Relaxed structures from a DFT study of Co at the coincidence interface of Ru(0001) with Si-terminated 3C-SiC(111)

They can include metastable forms and reference structures, such as a clean host or a free molecule. Learned potentials proposed many of the starting structures, and made any amorphous part.

A periodic cell (CoRu95, net moment 1.3 μB), relaxed in r2SCAN:
96
Lattice="10.8164 0 0 -5.4082 9.3673 0 0 0 12.787" pbc="T T T"
Co -0.002 1.561 1.064
Ru 2.691 1.562 1.064
Ru 5.406 1.562 1.064
Ru 8.121 1.562 1.064
Ru -1.35 3.892 1.064
Ru 1.346 3.893 1.064
Ru 4.055 3.903 1.064
Ru 6.758 3.903 1.064
Ru -2.707 6.243 1.064
Ru -0.002 6.247 1.064
Ru 2.704 6.243 1.064
Ru 5.406 6.244 1.064
Ru -4.065 8.595 1.064
Ru -1.352 8.585 1.064
Ru 1.348 8.585 1.064
Ru 4.061 8.595 1.064
Ru 1.335 0.789 3.188
Ru 4.055 0.78 3.193
Ru 6.757 0.78 3.193
Ru 9.477 0.79 3.187
Ru -0.002 3.105 3.187
Ru 2.702 3.123 3.192
Ru 5.406 3.123 3.197
Ru 8.11 3.122 3.192
Ru -1.355 5.465 3.193
Ru 1.35 5.465 3.193
Ru 4.054 5.464 3.197
Ru 6.758 5.464 3.197
Ru -2.706 7.805 3.193
Ru -0.003 7.806 3.197
Ru 2.701 7.805 3.193
Ru 5.406 7.806 3.192
Ru -0.002 1.56 5.325
Ru 2.7 1.558 5.322
Ru 5.406 1.561 5.326
Ru 8.113 1.558 5.322
Ru -1.351 3.901 5.321
Ru 1.347 3.901 5.322
Ru 4.053 3.901 5.326
Ru 6.76 3.901 5.326
Ru -2.706 6.244 5.326
Ru -0.002 6.243 5.326
Ru 2.702 6.244 5.326
Ru 5.406 6.246 5.326
Ru -4.057 8.589 5.322
Ru -1.355 8.586 5.326
Ru 1.351 8.586 5.326
Ru 4.053 8.589 5.322
Ru 1.349 0.781 7.457
Ru 4.053 0.781 7.458
Ru 6.759 0.781 7.458
Ru 9.463 0.781 7.458
Ru -0.002 3.121 7.458
Ru 2.7 3.121 7.458
Ru 5.406 3.122 7.458
Ru 8.111 3.121 7.457
Ru -1.355 5.463 7.458
Ru 1.35 5.463 7.458
Ru 4.053 5.465 7.458
Ru 6.758 5.464 7.458
Ru -2.708 7.807 7.458
Ru -0.002 7.806 7.458
Ru 2.703 7.807 7.458
Ru 5.406 7.807 7.458
Ru -0.002 1.561 9.591
Ru 2.7 1.558 9.593
Ru 5.406 1.561 9.589
Ru 8.113 1.558 9.594
Ru -1.351 3.901 9.594
Ru 1.347 3.901 9.594
Ru 4.053 3.902 9.589
Ru 6.76 3.901 9.59
Ru -2.706 6.244 9.589
Ru -0.002 6.243 9.59
Ru 2.702 6.244 9.589
Ru 5.406 6.246 9.59
Ru -4.057 8.589 9.594
Ru -1.355 8.586 9.59
Ru 1.351 8.586 9.59
Ru 4.053 8.589 9.594
Ru 1.335 0.79 11.727
Ru 4.055 0.78 11.722
Ru 6.757 0.78 11.722
Ru 9.478 0.789 11.728
Ru -0.002 3.104 11.729
Ru 2.702 3.122 11.723
Ru 5.406 3.123 11.718
Ru 8.11 3.123 11.723
Ru -1.355 5.465 11.722
Ru 1.351 5.465 11.722
Ru 4.054 5.464 11.718
Ru 6.758 5.464 11.718
Ru -2.706 7.805 11.722
Ru -0.002 7.806 11.719
Ru 2.701 7.805 11.722
Ru 5.406 7.806 11.723

A periodic cell (CoRu96), relaxed in r2SCAN:
97
Lattice="10.8164 0 0 -5.4082 9.3673 0 0 0 12.787" pbc="T T T"
Co -4.735 9.361 0
Ru 2.66 1.531 1.068
Ru 5.377 1.545 1.064
Ru 8.078 1.56 1.083
Ru -1.355 3.914 1.068
Ru 1.329 3.883 1.073
Ru 4.032 3.88 1.075
Ru 6.746 3.894 1.062
Ru -2.675 6.184 1.06
Ru -0.017 6.237 1.065
Ru 5.38 6.216 1.083
Ru 2.703 6.251 1.07
Ru -1.354 8.574 1.067
Ru 1.348 8.574 1.065
Ru 3.991 8.556 1.08
Ru -0.127 1.705 1.201
Ru -3.915 8.256 1.487
Ru 1.338 0.782 3.23
Ru 4.044 0.769 3.198
Ru 6.745 0.768 3.198
Ru 9.435 0.769 3.227
Ru 2.689 3.098 3.191
Ru 5.403 3.11 3.186
Ru 8.098 3.119 3.203
Ru -1.348 5.442 3.225
Ru 4.044 5.441 3.205
Ru 6.758 5.446 3.216
Ru 1.349 5.459 3.195
Ru 0.014 7.799 3.211
Ru 2.703 7.803 3.212
Ru -0.003 3.143 3.254
Ru 5.332 7.751 3.283
Ru -2.567 7.739 3.368
Ru -0.007 1.555 5.333
Ru 2.706 1.558 5.327
Ru 5.412 1.561 5.323
Ru 8.1 1.561 5.33
Ru -1.361 3.9 5.337
Ru 1.361 3.904 5.324
Ru 4.059 3.893 5.318
Ru 6.758 3.895 5.333
Ru 0.006 6.237 5.339
Ru 2.7 6.238 5.325
Ru 5.404 6.219 5.343
Ru -4.057 8.575 5.345
Ru 1.354 8.58 5.336
Ru -2.701 6.205 5.365
Ru -1.316 8.597 5.368
Ru 4.045 8.585 5.352
Ru 1.351 0.785 7.445
Ru 4.091 0.764 7.421
Ru 9.452 0.776 7.437
Ru -0.006 3.142 7.445
Ru 2.706 3.155 7.424
Ru 6.763 0.78 7.454
Ru 5.415 3.124 7.45
Ru 8.108 3.122 7.464
Ru -1.349 5.467 7.472
Ru 1.349 5.466 7.455
Ru 4.046 5.461 7.453
Ru 6.768 5.456 7.465
Ru -2.702 7.804 7.463
Ru 0.004 7.799 7.466
Ru 2.692 7.8 7.459
Ru 5.401 7.806 7.456
Ru 2.842 1.621 9.423
Ru -0.075 1.61 9.505
Ru 5.407 6.218 9.535
Ru 5.422 1.562 9.577
Ru 8.113 1.559 9.577
Ru -1.364 3.92 9.586
Ru 1.35 3.915 9.573
Ru 4.06 3.918 9.564
Ru 6.758 3.902 9.594
Ru -0.004 6.25 9.603
Ru 2.69 6.242 9.586
Ru -2.718 6.263 9.598
Ru -4.069 8.578 9.559
Ru -1.362 8.591 9.591
Ru 1.338 8.593 9.591
Ru 4.028 8.592 9.562
Ru 1.491 1.108 11.304
Ru 5.28 7.655 11.585
Ru 4.052 0.787 11.722
Ru 6.755 0.787 11.723
Ru 9.399 0.804 11.711
Ru -0.029 3.147 11.706
Ru 5.39 3.123 11.725
Ru 8.111 3.111 11.72
Ru 2.735 3.176 11.729
Ru 4.052 5.447 11.722
Ru -1.377 5.482 11.714
Ru 1.337 5.468 11.726
Ru 6.735 5.477 11.716
Ru -2.748 7.829 11.722
Ru -0.032 7.816 11.726
Ru 2.669 7.801 11.707

A periodic cell (C36CoRu83Si36, net moment 1.6 μB), relaxed in r2SCAN with the first 30 atoms held:
156
Lattice="8.1126 4.6838 0 -8.1126 4.6838 0 0 0 25.0647" pbc="T T T"
Si 0.049 0.054 21.236
Si -2.673 1.611 21.236
Si 2.736 1.611 21.236
Si -5.365 3.158 21.236
Si 0.044 3.159 21.236
Si 5.453 3.158 21.236
Si -2.655 4.737 21.236
Si 2.754 4.737 21.236
Si 0.032 6.295 21.236
C 0.943 1.608 21.711
C -1.761 6.291 21.711
C 3.647 6.291 21.711
C -1.761 3.169 21.886
C 3.648 3.169 21.886
C -4.466 4.73 21.921
C 0.943 4.73 21.921
C 6.351 4.73 21.921
C 0.943 7.853 21.886
Ru -1.768 1.61 23.75
Ru 0.943 1.608 23.803
Ru -5.817 3.943 23.75
Ru -0.408 3.943 23.75
Ru 5 3.943 23.75
Ru -3.108 3.953 23.75
Ru 2.301 3.953 23.75
Ru -4.472 6.295 23.75
Ru -1.761 6.291 23.803
Ru 0.937 6.294 23.75
Ru 3.647 6.291 23.803
Ru -0.404 8.637 23.75
Ru -3.104 2.396 0.77
Ru -0.419 2.393 0.769
Ru 2.304 2.397 0.77
Ru -7.167 4.719 0.77
Ru -4.465 4.732 0.775
Ru -1.759 4.719 0.769
Ru 0.942 4.731 0.773
Ru 3.65 4.72 0.771
Ru 6.352 4.731 0.775
Ru -3.123 7.077 0.77
Ru -0.4 7.08 0.77
Ru 2.285 7.077 0.77
Ru -1.762 1.609 2.897
Ru 0.945 1.609 2.913
Ru -5.816 3.951 2.899
Ru -3.113 3.952 2.897
Ru -0.407 3.951 2.909
Ru 2.295 3.953 2.896
Ru 5.001 3.95 2.9
Ru -4.466 6.293 2.9
Ru -1.759 6.293 2.913
Ru 0.943 6.292 2.898
Ru 3.649 6.293 2.914
Ru -0.409 8.636 2.899
Ru -3.111 2.391 5.05
Ru -0.412 2.392 5.039
Ru 2.298 2.391 5.048
Ru -7.17 4.728 5.041
Ru -1.763 4.728 5.041
Ru 3.647 4.729 5.042
Ru -3.115 7.078 5.042
Ru -0.406 7.076 5.05
Ru 2.294 7.078 5.041
Ru -4.467 4.732 5.061
Ru 0.942 4.732 5.058
Ru 6.35 4.731 5.061
Ru -1.753 1.619 7.188
Ru 0.94 1.614 7.191
Ru -3.108 3.948 7.191
Ru 2.297 3.945 7.185
Ru -5.824 3.958 7.194
Ru -0.415 3.954 7.196
Ru 4.994 3.956 7.194
Ru -4.461 6.302 7.195
Ru -1.761 6.292 7.191
Ru 0.95 6.301 7.184
Ru 3.648 6.296 7.199
Ru -0.407 8.628 7.197
Ru -3.115 2.384 9.312
Ru -0.393 2.405 9.313
Ru 2.278 2.385 9.315
Ru -4.465 4.736 9.293
Ru -1.749 4.735 9.322
Ru 0.935 4.729 9.287
Ru 3.637 4.743 9.31
Ru 6.351 4.737 9.291
Ru -7.177 4.754 9.312
Ru -3.099 7.075 9.31
Ru -0.414 7.058 9.316
Ru 2.305 7.079 9.312
Ru -1.79 1.6 11.358
Ru -5.794 3.928 11.357
Co -0.381 3.923 11.359
Ru 5.022 3.923 11.354
Ru -3.102 3.99 11.354
Ru 2.301 3.992 11.357
Ru -4.504 6.292 11.358
Ru 0.908 6.28 11.358
Ru -0.4 8.676 11.36
Ru -1.757 6.291 11.508
Ru 3.648 6.302 11.527
Ru 0.933 1.639 11.566
Si 0.02 3.202 13.632
Si -2.606 1.595 13.656
Si -5.395 3.224 13.661
Si 5.421 3.223 13.66
Si -2.701 4.686 13.656
Si 2.709 4.678 13.654
Si -5.301 6.284 13.662
Si 0.098 6.29 13.658
Si 0.004 9.355 13.662
C 0.945 1.599 14.192
C -1.763 6.292 14.201
C 3.645 6.289 14.197
C -1.755 3.168 14.335
C 3.645 3.169 14.36
C -4.465 4.728 14.374
C 0.932 4.718 14.35
C 6.349 4.728 14.374
C 0.942 7.849 14.363
Si 0.943 1.605 16.163
Si -1.759 3.168 16.209
Si 3.646 3.168 16.222
Si -4.465 4.728 16.229
Si 0.938 4.724 16.216
Si 6.35 4.728 16.229
Si -1.763 6.291 16.163
Si 3.646 6.289 16.162
Si 0.942 7.849 16.224
C -0.845 1.608 16.819
C -3.567 3.153 16.817
C 1.836 3.154 16.819
C -6.277 4.74 16.823
C -0.87 4.739 16.818
C 4.539 4.741 16.824
C -3.55 6.292 16.824
C 1.857 6.286 16.817
C -0.867 7.838 16.825
Si -0.85 1.608 18.715
Si -3.567 3.158 18.713
Si 1.839 3.158 18.715
Si -6.274 4.738 18.716
Si -0.866 4.737 18.714
Si 4.542 4.738 18.717
Si -3.554 6.291 18.716
Si 1.854 6.289 18.713
Si -0.865 7.842 18.717
C 0.03 0.031 19.332
C -2.643 1.604 19.332
C 2.764 1.605 19.332
C -5.374 3.184 19.33
C 0.034 3.186 19.332
C 5.442 3.186 19.333
C -2.674 4.714 19.332
C 2.734 4.713 19.332
C 0.06 6.287 19.332

A periodic cell (C36CoRu83Si36, net moment 1.4 μB), relaxed in r2SCAN with the first 30 atoms held:
156
Lattice="8.1126 4.6838 0 -8.1126 4.6838 0 0 0 25.0647" pbc="T T T"
Si 0.049 0.054 21.236
Si -2.673 1.611 21.236
Si 2.736 1.611 21.236
Si -5.365 3.158 21.236
Si 0.044 3.159 21.236
Si 5.453 3.158 21.236
Si -2.655 4.737 21.236
Si 2.754 4.737 21.236
Si 0.032 6.295 21.236
C 0.943 1.608 21.711
C -1.761 6.291 21.711
C 3.647 6.291 21.711
C -1.761 3.169 21.886
C 3.648 3.169 21.886
C -4.466 4.73 21.921
C 0.943 4.73 21.921
C 6.351 4.73 21.921
C 0.943 7.853 21.886
Ru -1.768 1.61 23.75
Ru 0.943 1.608 23.803
Ru -5.817 3.943 23.75
Ru -0.408 3.943 23.75
Ru 5 3.943 23.75
Ru -3.108 3.953 23.75
Ru 2.301 3.953 23.75
Ru -4.472 6.295 23.75
Ru -1.761 6.291 23.803
Ru 0.937 6.294 23.75
Ru 3.647 6.291 23.803
Ru -0.404 8.637 23.75
Ru -3.105 2.396 0.768
Ru -0.419 2.392 0.771
Ru 2.304 2.396 0.768
Ru -7.167 4.72 0.768
Ru -4.465 4.731 0.777
Ru -1.759 4.72 0.768
Ru 0.944 4.731 0.775
Ru 3.65 4.72 0.771
Ru 6.352 4.731 0.776
Ru -3.123 7.076 0.768
Ru -0.4 7.08 0.77
Ru 2.285 7.077 0.768
Ru -1.762 1.608 2.897
Ru 0.945 1.607 2.918
Ru -5.817 3.949 2.898
Ru 5.001 3.949 2.898
Ru -3.112 3.952 2.897
Ru -0.408 3.95 2.899
Ru 2.295 3.952 2.897
Ru -4.466 6.292 2.898
Ru -1.762 6.291 2.918
Ru 0.943 6.291 2.898
Ru 3.648 6.293 2.918
Ru -0.408 8.637 2.897
Ru -3.109 2.391 5.04
Ru -0.411 2.392 5.043
Ru 2.3 2.391 5.041
Ru -7.17 4.726 5.041
Ru -1.762 4.725 5.042
Ru 3.646 4.727 5.043
Ru -3.117 7.077 5.041
Ru -0.406 7.074 5.042
Ru 2.291 7.077 5.041
Ru -4.465 4.731 5.062
Ru 0.943 4.731 5.057
Ru 6.351 4.731 5.056
Ru -1.753 1.615 7.185
Ru 0.944 1.609 7.191
Ru 2.298 3.942 7.189
Ru -5.809 3.964 7.184
Ru -3.125 3.95 7.183
Ru -0.414 3.955 7.19
Ru 4.994 3.956 7.186
Ru -4.457 6.283 7.183
Ru -1.761 6.292 7.19
Ru 0.951 6.299 7.189
Ru 3.647 6.293 7.191
Ru -0.407 8.626 7.186
Ru -3.124 2.387 9.305
Ru -0.399 2.393 9.308
Ru 2.297 2.364 9.306
Ru -7.166 4.742 9.306
Co -4.463 4.733 9.254
Ru -1.785 4.743 9.307
Ru 0.945 4.733 9.29
Ru 3.641 4.739 9.307
Ru 6.354 4.733 9.29
Ru -3.105 7.066 9.306
Ru -0.412 7.064 9.307
Ru 2.317 7.089 9.307
Ru -5.746 3.944 11.331
Ru -3.14 4.014 11.331
Ru -4.508 6.239 11.33
Ru -1.805 1.602 11.353
Ru -0.385 3.933 11.356
Ru 5.031 3.918 11.353
Ru 2.302 3.98 11.356
Ru 0.915 6.285 11.356
Ru -0.394 8.677 11.354
Ru 0.938 1.614 11.5
Ru -1.754 6.296 11.501
Ru 3.648 6.286 11.499
Si -2.604 1.6 13.663
Si -5.405 3.22 13.651
Si 0.017 3.221 13.66
Si 5.424 3.222 13.663
Si -8.107 4.68 13.662
Si -2.691 4.67 13.65
Si 2.709 4.682 13.66
Si -5.304 6.296 13.651
Si 0.099 6.283 13.66
C 0.945 1.607 14.196
C -1.764 6.287 14.196
C 3.644 6.293 14.197
C -1.76 3.165 14.358
C 3.647 3.17 14.358
C -4.467 4.729 14.357
C 0.942 4.729 14.373
C 6.35 4.729 14.374
C 0.939 7.851 14.358
Si 0.944 1.606 16.163
Si -1.761 3.167 16.221
Si 3.646 3.169 16.221
Si -4.466 4.729 16.22
Si 0.942 4.729 16.23
Si 6.35 4.729 16.23
Si -1.763 6.289 16.163
Si 3.646 6.292 16.163
Si 0.941 7.851 16.221
C -0.845 1.608 16.824
C -3.571 3.156 16.821
C 1.838 3.155 16.824
C -6.276 4.74 16.821
C -0.869 4.741 16.824
C 4.539 4.742 16.824
C -3.551 6.291 16.821
C 1.858 6.292 16.824
C -0.867 7.838 16.824
Si -0.849 1.608 18.716
Si -3.569 3.16 18.715
Si 1.839 3.159 18.717
Si -6.274 4.738 18.715
Si -0.866 4.738 18.717
Si 4.542 4.739 18.716
Si -3.554 6.291 18.715
Si 1.855 6.292 18.717
Si -0.865 7.842 18.716
C 0.03 0.031 19.333
C -2.644 1.605 19.333
C 2.764 1.604 19.333
C -5.374 3.186 19.333
C 0.034 3.186 19.334
C 5.442 3.186 19.333
C -2.675 4.715 19.333
C 2.734 4.714 19.334
C 0.06 6.289 19.334

A periodic cell (C36CoRu83Si36, net moment 2.1 μB), relaxed in r2SCAN with the first 30 atoms held:
156
Lattice="8.1126 4.6838 0 -8.1126 4.6838 0 0 0 25.0647" pbc="T T T"
Si 0.049 0.054 21.236
Si -2.673 1.611 21.236
Si 2.736 1.611 21.236
Si -5.365 3.158 21.236
Si 0.044 3.159 21.236
Si 5.453 3.158 21.236
Si -2.655 4.737 21.236
Si 2.754 4.737 21.236
Si 0.032 6.295 21.236
C 0.943 1.608 21.711
C -1.761 6.291 21.711
C 3.647 6.291 21.711
C -1.761 3.169 21.886
C 3.648 3.169 21.886
C -4.466 4.73 21.921
C 0.943 4.73 21.921
C 6.351 4.73 21.921
C 0.943 7.853 21.886
Ru -1.768 1.61 23.75
Ru 0.943 1.608 23.803
Ru -5.817 3.943 23.75
Ru -0.408 3.943 23.75
Ru 5 3.943 23.75
Ru -3.108 3.953 23.75
Ru 2.301 3.953 23.75
Ru -4.472 6.295 23.75
Ru -1.761 6.291 23.803
Ru 0.937 6.294 23.75
Ru 3.647 6.291 23.803
Ru -0.404 8.637 23.75
Ru -3.105 2.396 0.767
Ru -0.419 2.392 0.766
Ru 2.304 2.396 0.766
Ru -7.167 4.72 0.767
Ru -4.465 4.732 0.774
Ru -1.758 4.72 0.768
Ru 0.944 4.731 0.774
Ru 3.65 4.72 0.768
Ru 6.352 4.732 0.774
Ru -3.123 7.076 0.767
Ru -0.4 7.08 0.767
Ru 2.285 7.076 0.768
Ru -1.762 1.608 2.892
Ru 0.944 1.609 2.915
Ru -5.816 3.95 2.893
Ru -0.407 3.95 2.894
Ru 5.001 3.95 2.894
Ru -3.113 3.953 2.892
Ru 2.295 3.953 2.891
Ru -4.466 6.292 2.893
Ru -1.76 6.292 2.909
Ru 0.942 6.292 2.893
Ru 3.648 6.292 2.909
Ru -0.409 8.637 2.892
Ru -3.113 2.391 5.034
Ru -0.414 2.394 5.032
Ru 2.301 2.392 5.033
Ru -7.171 4.725 5.033
Ru -1.764 4.73 5.035
Ru 3.648 4.73 5.035
Ru -3.113 7.076 5.034
Ru -0.407 7.072 5.034
Ru 2.293 7.074 5.034
Ru -4.465 4.732 5.056
Ru 0.943 4.732 5.056
Ru 6.351 4.731 5.055
Ru -1.759 1.614 7.176
Ru 0.943 1.61 7.171
Ru -3.113 3.944 7.187
Ru 2.298 3.948 7.176
Ru -5.818 3.952 7.177
Ru -0.416 3.959 7.179
Ru 4.996 3.957 7.188
Ru -4.454 6.3 7.179
Ru -1.761 6.294 7.192
Ru 0.951 6.298 7.187
Ru 3.648 6.294 7.192
Ru -0.409 8.624 7.179
Ru -3.119 2.386 9.305
Ru -0.391 2.387 9.264
Ru 2.282 2.377 9.265
Ru -7.174 4.749 9.264
Ru -4.469 4.738 9.292
Ru -1.771 4.74 9.305
Ru 0.943 4.727 9.292
Ru 3.646 4.74 9.306
Ru 6.359 4.736 9.292
Ru -3.101 7.081 9.305
Ru -0.411 7.061 9.304
Ru 2.303 7.074 9.306
Ru -1.782 1.615 11.356
Co 0.943 1.61 11.392
Ru -5.81 3.934 11.357
Ru -0.373 3.886 11.361
Ru 5.029 3.924 11.361
Ru -3.102 3.991 11.361
Ru 2.31 3.969 11.356
Ru -4.537 6.297 11.362
Ru 0.904 6.284 11.361
Ru -0.371 8.696 11.361
Ru -1.761 6.294 11.501
Ru 3.647 6.294 11.494
Si -2.604 1.601 13.667
Si -5.395 3.22 13.667
Si 0.02 3.203 13.666
Si 5.425 3.219 13.672
Si -8.094 4.692 13.666
Si -2.698 4.68 13.672
Si 2.711 4.678 13.667
Si -5.326 6.287 13.666
Si 0.098 6.283 13.672
C 0.942 1.605 14.241
C -1.762 6.289 14.208
C 3.646 6.289 14.203
C -1.763 3.167 14.364
C 3.647 3.166 14.364
C -4.469 4.73 14.373
C 0.941 4.724 14.373
C 6.353 4.729 14.373
C 0.941 7.85 14.364
Si 0.942 1.606 16.174
Si -1.762 3.166 16.228
Si 3.645 3.168 16.228
Si -4.469 4.728 16.232
Si 0.944 4.726 16.232
Si 6.351 4.731 16.232
Si -1.762 6.29 16.171
Si 3.646 6.29 16.169
Si 0.943 7.851 16.228
C -0.848 1.608 16.834
C -3.572 3.154 16.828
C 1.839 3.156 16.834
C -6.277 4.738 16.834
C -0.869 4.74 16.827
C 4.54 4.741 16.828
C -3.551 6.291 16.827
C 1.858 6.29 16.828
C -0.867 7.839 16.828
Si -0.852 1.608 18.72
Si -3.569 3.158 18.719
Si 1.84 3.16 18.721
Si -6.274 4.736 18.721
Si -0.866 4.738 18.719
Si 4.542 4.738 18.719
Si -3.555 6.291 18.719
Si 1.855 6.291 18.719
Si -0.865 7.843 18.719
C 0.029 0.03 19.337
C -2.645 1.605 19.338
C 2.765 1.604 19.337
C -5.374 3.185 19.338
C 0.034 3.186 19.337
C 5.442 3.186 19.336
C -2.675 4.714 19.336
C 2.734 4.715 19.338
C 0.06 6.288 19.336

A periodic cell (C36CoRu83Si36, net moment 1.4 μB), relaxed in r2SCAN with the first 30 atoms held:
156
Lattice="8.1126 4.6838 0 -8.1126 4.6838 0 0 0 25.0647" pbc="T T T"
Si 0.049 0.054 21.236
Si -2.673 1.611 21.236
Si 2.736 1.611 21.236
Si -5.365 3.158 21.236
Si 0.044 3.159 21.236
Si 5.453 3.158 21.236
Si -2.655 4.737 21.236
Si 2.754 4.737 21.236
Si 0.032 6.295 21.236
C 0.943 1.608 21.711
C -1.761 6.291 21.711
C 3.647 6.291 21.711
C -1.761 3.169 21.886
C 3.648 3.169 21.886
C -4.466 4.73 21.921
C 0.943 4.73 21.921
C 6.351 4.73 21.921
C 0.943 7.853 21.886
Ru -1.768 1.61 23.75
Ru 0.943 1.608 23.803
Ru -5.817 3.943 23.75
Ru -0.408 3.943 23.75
Ru 5 3.943 23.75
Ru -3.108 3.953 23.75
Ru 2.301 3.953 23.75
Ru -4.472 6.295 23.75
Ru -1.761 6.291 23.803
Ru 0.937 6.294 23.75
Ru 3.647 6.291 23.803
Ru -0.404 8.637 23.75
Ru -3.104 2.396 0.768
Ru -0.419 2.393 0.771
Ru 2.304 2.396 0.768
Ru -7.167 4.72 0.769
Ru -4.464 4.731 0.775
Ru -1.758 4.719 0.769
Ru 0.944 4.731 0.773
Ru 3.65 4.719 0.771
Ru 6.353 4.731 0.773
Ru -3.123 7.077 0.77
Ru -0.4 7.081 0.769
Ru 2.285 7.077 0.77
Ru -1.762 1.608 2.898
Ru 0.944 1.608 2.911
Ru -5.816 3.95 2.898
Ru 5.002 3.949 2.897
Ru -3.112 3.952 2.9
Ru -0.407 3.95 2.898
Ru 2.295 3.952 2.9
Ru -4.466 6.292 2.897
Ru -1.76 6.292 2.912
Ru 0.943 6.291 2.896
Ru 3.649 6.293 2.912
Ru -0.409 8.637 2.901
Ru -3.108 2.389 5.042
Ru -0.41 2.392 5.046
Ru 2.3 2.389 5.041
Ru -7.169 4.728 5.041
Ru -1.76 4.729 5.042
Ru 3.647 4.728 5.041
Ru -3.114 7.076 5.037
Ru -0.405 7.075 5.04
Ru 2.294 7.075 5.037
Ru -4.464 4.731 5.059
Ru 0.941 4.732 5.056
Ru 6.35 4.734 5.057
Ru -1.738 1.622 7.188
Ru 0.932 1.618 7.178
Ru -3.111 3.943 7.187
Ru -0.413 3.937 7.188
Ru 2.298 3.944 7.185
Ru -5.822 3.954 7.188
Ru 4.995 3.956 7.188
Ru -4.454 6.299 7.185
Ru -1.759 6.295 7.188
Ru 0.951 6.299 7.186
Ru 3.648 6.293 7.19
Ru -0.408 8.628 7.188
Ru -3.108 2.385 9.305
Co -0.383 2.383 9.284
Ru 2.276 2.381 9.297
Ru -4.464 4.734 9.288
Ru -1.769 4.733 9.304
Ru 0.941 4.719 9.288
Ru 3.645 4.74 9.305
Ru 6.36 4.741 9.297
Ru -7.186 4.756 9.304
Ru -3.099 7.076 9.304
Ru -0.411 7.059 9.304
Ru 2.307 7.074 9.303
Ru -1.754 1.63 11.346
Ru -0.384 3.873 11.322
Ru -5.797 3.919 11.353
Ru 5.033 3.919 11.356
Ru -3.106 3.991 11.351
Ru 2.316 3.985 11.35
Ru -4.501 6.293 11.352
Ru 0.915 6.276 11.355
Ru -0.391 8.66 11.355
Ru 0.947 1.599 11.477
Ru -1.757 6.282 11.501
Ru 3.653 6.291 11.492
Si -2.609 1.595 13.648
Si -5.395 3.218 13.661
Si 0.016 3.222 13.659
Si 5.421 3.217 13.663
Si -8.105 4.681 13.662
Si -2.701 4.68 13.66
Si 2.708 4.679 13.66
Si -5.318 6.286 13.661
Si 0.099 6.285 13.661
C 0.936 1.609 14.211
C -1.764 6.287 14.202
C 3.645 6.288 14.199
C -1.765 3.164 14.349
C 3.643 3.166 14.359
C -4.471 4.729 14.368
C 0.939 4.728 14.37
C 6.348 4.728 14.367
C 0.941 7.851 14.36
Si 0.939 1.607 16.168
Si -1.764 3.165 16.218
Si 3.644 3.167 16.223
Si -4.469 4.729 16.227
Si 0.941 4.728 16.228
Si 6.349 4.729 16.226
Si -1.763 6.289 16.165
Si 3.646 6.289 16.164
Si 0.941 7.851 16.223
C -0.849 1.607 16.825
C -3.572 3.155 16.822
C 1.836 3.155 16.826
C -6.279 4.74 16.826
C -0.871 4.739 16.822
C 4.538 4.74 16.824
C -3.552 6.29 16.824
C 1.857 6.291 16.823
C -0.868 7.838 16.823
Si -0.852 1.608 18.717
Si -3.57 3.159 18.716
Si 1.839 3.159 18.718
Si -6.275 4.738 18.717
Si -0.867 4.737 18.716
Si 4.542 4.738 18.717
Si -3.555 6.291 18.716
Si 1.854 6.291 18.716
Si -0.866 7.843 18.716
C 0.028 0.031 19.334
C -2.645 1.605 19.334
C 2.764 1.605 19.334
C -5.375 3.185 19.334
C 0.033 3.186 19.334
C 5.442 3.185 19.334
C -2.675 4.714 19.334
C 2.733 4.714 19.334
C 0.059 6.288 19.333
